Relaxed structures: P-6m2 WC(11-20) on Fm-3m Co(100)

4 cells of WC(11-20) on 9 of Co(100), with [0001] along [01-3]; the film is strained by +1.3% and −4.4% in the plane and +0.9% along its normal. The learned potential PET-MAD placed the film on the substrate, for up to three pairs of terminations. DFT then relaxed up to 6 Å on each side of the interface, with the rest of the substrate held and the rest of the film rigid, and the same atoms of each slab alone.

The interface (32 C, 63 Co and 32 W atoms), relaxed in r2SCAN+rVV10:
127
Lattice="2.4765 4.953 0 -9.9059 2.4765 0 0 0 35.84" pbc="T T F"
Co 0 0 6.659
Co -7.429 2.477 6.659
Co -4.953 2.477 6.659
Co -2.477 2.477 6.659
Co 0 2.477 6.659
Co -7.429 4.953 6.659
Co -4.953 4.953 6.659
Co -2.477 4.953 6.659
Co 0 4.953 6.659
Co -3.715 1.238 8.41
Co -1.238 1.238 8.41
Co -8.668 3.715 8.41
Co -6.191 3.715 8.41
Co -3.715 3.715 8.41
Co -1.238 3.715 8.41
Co 1.238 3.715 8.41
Co -6.191 6.191 8.41
Co -3.715 6.191 8.41
Co 0 0 10.161
Co -7.429 2.477 10.161
Co -4.953 2.477 10.161
Co -2.477 2.477 10.161
Co 0 2.477 10.161
Co -7.429 4.953 10.161
Co -4.953 4.953 10.161
Co -2.477 4.953 10.161
Co 0 4.953 10.161
Co -3.715 1.238 11.913
Co -1.238 1.238 11.913
Co -8.668 3.715 11.913
Co -6.191 3.715 11.913
Co -3.715 3.715 11.913
Co -1.238 3.715 11.913
Co 1.238 3.715 11.913
Co -6.191 6.191 11.913
Co -3.715 6.191 11.913
Co -4.955 2.447 13.664
Co -0.006 2.447 13.668
Co -7.432 2.469 13.65
Co -2.479 2.457 13.659
Co -4.951 4.932 13.657
Co -0.009 4.937 13.659
Co -7.431 4.955 13.656
Co -2.468 4.955 13.679
Co -7.429 7.428 13.67
Co -1.268 1.215 15.443
Co -8.616 3.688 15.422
Co -6.206 3.691 15.393
Co -3.729 3.674 15.357
Co -1.25 3.681 15.419
Co 1.215 3.698 15.373
Co -6.17 6.169 15.397
Co -3.749 6.19 15.413
Co -3.661 1.192 15.499
Co -4.906 2.512 16.996
Co 0.034 2.533 17.022
Co -2.587 4.793 16.99
Co -7.407 7.361 16.954
Co -7.412 4.866 17.136
Co -5.025 5.064 17.189
Co -2.273 2.258 17.516
Co -7.322 2.515 17.54
Co -0.293 4.874 17.562
C -1.66 0.735 19.021
C -5.961 3.122 18.96
C -0.388 3.189 18.981
W 0.414 1.179 19.058
W -3.922 3.663 19.061
W 1.618 3.688 19.051
C -4.712 5.646 19.052
W -2.691 6.103 19.065
W -7.329 2.373 20.413
W -1.757 2.374 20.422
W -6.09 4.842 20.415
W -0.518 4.853 20.441
C -3.824 1.969 20.481
C -2.58 4.438 20.484
C -8.151 4.458 20.469
C -6.923 6.921 20.468
C -1.673 0.727 21.918
W 0.407 1.139 21.936
C -6.009 3.2 21.904
C -0.431 3.2 21.912
W -3.93 3.612 21.936
W 1.647 3.613 21.938
C -4.775 5.675 21.905
W -2.69 6.088 21.944
C -3.832 1.961 23.396
W -7.334 2.372 23.379
W -1.76 2.372 23.383
C -8.166 4.438 23.393
C -2.595 4.438 23.395
W -6.096 4.848 23.38
W -0.523 4.849 23.385
C -6.927 6.916 23.394
C -1.672 0.725 24.855
W 0.404 1.134 24.855
C -6.005 3.202 24.855
C -0.433 3.201 24.855
W -3.93 3.611 24.855
W 1.642 3.611 24.855
C -4.767 5.678 24.855
W -2.692 6.087 24.855
C -3.838 1.959 26.314
W -7.328 2.373 26.316
W -1.756 2.373 26.316
C -8.172 4.435 26.314
C -2.6 4.435 26.314
W -6.09 4.85 26.316
W -0.518 4.85 26.316
C -6.934 6.912 26.314
C -1.656 0.736 27.791
W 0.414 1.128 27.82
C -5.99 3.213 27.791
C -0.418 3.213 27.791
W -3.92 3.604 27.82
W 1.653 3.605 27.82
C -4.752 5.689 27.791
W -2.681 6.081 27.82
C -3.743 1.895 29.112
C -8.077 4.372 29.112
C -2.505 4.372 29.112
C -6.839 6.848 29.112
W -7.395 2.442 29.16
W -1.823 2.442 29.16
W -6.157 4.918 29.16
W -0.584 4.918 29.16

The strained slab of P-6m2 WC(11-20) alone (32 C and 32 W atoms), relaxed in r2SCAN+rVV10:
64
Lattice="2.4765 4.953 0 -9.9059 2.4765 0 0 0 24" pbc="T T F"
C -1.587 0.564 7.01
W 0.343 1.119 6.958
C -5.921 3.04 7.01
C -0.349 3.04 7.01
W -3.991 3.595 6.958
W 1.581 3.595 6.958
C -4.682 5.517 7.011
W -2.753 6.071 6.958
C -3.83 1.884 8.345
W -7.343 2.282 8.336
W -1.771 2.282 8.336
C -8.164 4.361 8.344
C -2.592 4.361 8.344
W -6.105 4.758 8.336
W -0.532 4.758 8.336
C -6.926 6.837 8.345
C -1.682 0.635 9.811
W 0.397 1.053 9.813
C -6.016 3.112 9.811
C -0.444 3.112 9.811
W -3.937 3.529 9.813
W 1.635 3.529 9.813
C -4.778 5.588 9.811
W -2.699 6.005 9.813
C -3.848 1.881 11.279
W -7.35 2.29 11.272
W -1.778 2.29 11.272
C -8.181 4.357 11.279
C -2.61 4.357 11.279
W -6.112 4.766 11.272
W -0.54 4.766 11.272
C -6.943 6.834 11.279
C -1.686 0.643 12.738
W 0.39 1.052 12.738
C -6.02 3.119 12.738
C -0.447 3.119 12.738
W -3.944 3.528 12.738
W 1.628 3.528 12.738
C -4.781 5.596 12.738
W -2.706 6.005 12.738
C -3.852 1.877 14.197
W -7.342 2.291 14.199
W -1.77 2.291 14.199
C -8.186 4.353 14.197
C -2.614 4.353 14.197
W -6.104 4.768 14.199
W -0.532 4.768 14.199
C -6.948 6.83 14.197
C -1.67 0.654 15.674
W 0.4 1.046 15.703
C -6.004 3.131 15.674
C -0.432 3.131 15.674
W -3.934 3.522 15.703
W 1.638 3.522 15.703
C -4.766 5.607 15.674
W -2.695 5.999 15.703
C -3.757 1.813 16.995
W -7.409 2.36 17.043
W -1.837 2.36 17.043
C -8.091 4.29 16.995
C -2.519 4.29 16.995
W -6.171 4.836 17.043
W -0.599 4.836 17.043
C -6.853 6.766 16.995
